Relaxed surfaces of SiLi2Pd (R-3m)

Miller indices refer to the conventional cell with roughly a = 4.2 Å, c = 20.5 Å. A slab's termination, or an adsorbate's site, needn't be the most stable one. Unless it was free, the lattice is the bulk crystal's, which may come from another functional.

A (0001) slab (8 Li, 4 Pd and 4 Si atoms), relaxed in r2SCAN:
16
Lattice="4.1671 0 0 -2.0835 3.6088 0 0 0 27.3614" pbc="T T F"
Li 0 0 6.978
Si 2.084 1.203 8.188
Pd 0 2.406 8.477
Li 0 0 9.705
Li 2.084 1.203 10.728
Pd 0 2.406 11.658
Si 0 0 12.394
Li 2.084 1.203 13.239
Li 0 2.406 14.122
Si 0 0 14.967
Pd 2.084 1.203 15.704
Li 0 2.406 16.634
Li 0 0 17.656
Pd 2.084 1.203 18.885
Si 0 2.406 19.173
Li 0 0 20.383

A (0001) slab (8 Li, 4 Pd and 4 Si atoms), relaxed in r2SCAN:
16
Lattice="4.1671 0 0 -2.0835 3.6088 0 0 0 27.3961" pbc="T T F"
Li 0 0 6.965
Pd 2.084 1.203 8.168
Si 0 2.406 8.489
Li 0 0 9.614
Li 2.084 1.203 10.644
Si 0 2.406 11.592
Pd 0 0 12.184
Li 2.084 1.203 13.197
Li 0 2.406 14.199
Pd 0 0 15.212
Si 2.084 1.203 15.805
Li 0 2.406 16.752
Li 0 0 17.782
Si 2.084 1.203 18.907
Pd 0 2.406 19.228
Li 0 0 20.431
